Relaxed point defects in W (Pm-3n)

Each is one defect in a periodic cell, named by the atoms that it adds and removes. Nearby atoms may have rearranged, and its site needn't be the most stable one. Unless it was free, the lattice is the bulk crystal's, which may come from another functional.

V in place of one W atom (VW63), relaxed in r2SCAN:
64
Lattice="10.108 0 0 0 10.108 0 0 0 10.108" pbc="T T T"
W 0.011 0.002 0.012
W 5.058 0.002 0.004
W 2.527 1.264 0.009
W 7.587 1.266 0.004
W 2.53 3.793 0.003
W 7.586 3.792 0.002
W 0.003 5.056 0.001
W 5.058 5.056 0.003
W 2.53 6.32 0.003
W 7.586 6.32 0.002
W 2.527 8.849 0.009
W 7.587 8.847 0.004
W 0.007 2.521 1.267
W 5.056 2.526 1.265
W 0.007 7.591 1.267
W 5.056 7.586 1.265
V 1.267 0.002 2.528
W 3.752 0.002 2.529
W 6.322 0.002 2.528
W 8.89 0.002 2.528
W 2.524 2.519 2.528
W 7.585 2.527 2.528
W 1.266 5.056 2.528
W 3.795 5.056 2.528
W 6.32 5.056 2.528
W 8.848 5.056 2.528
W 2.523 7.593 2.528
W 7.585 7.585 2.528
W 0.007 2.521 3.79
W 5.056 2.526 3.792
W 0.007 7.591 3.79
W 5.056 7.586 3.792
W 0.011 0.002 5.045
W 2.527 1.264 5.048
W 2.527 8.849 5.048
W 5.058 0.002 5.053
W 7.587 1.266 5.053
W 2.53 3.793 5.054
W 7.586 3.792 5.055
W 0.003 5.056 5.056
W 5.058 5.056 5.054
W 2.53 6.32 5.054
W 7.586 6.32 5.055
W 7.587 8.847 5.053
W 0.005 2.528 6.319
W 5.058 2.529 6.319
W 0.005 7.585 6.319
W 5.058 7.584 6.319
W 1.269 0.002 7.582
W 3.794 0.002 7.582
W 6.323 0.002 7.582
W 8.848 0.002 7.582
W 2.532 2.529 7.582
W 7.585 2.528 7.582
W 1.267 5.056 7.582
W 3.795 5.056 7.582
W 6.321 5.056 7.582
W 8.848 5.056 7.583
W 2.532 7.583 7.582
W 7.585 7.584 7.582
W 0.005 2.528 8.846
W 5.058 2.529 8.846
W 0.005 7.585 8.846
W 5.058 7.584 8.846
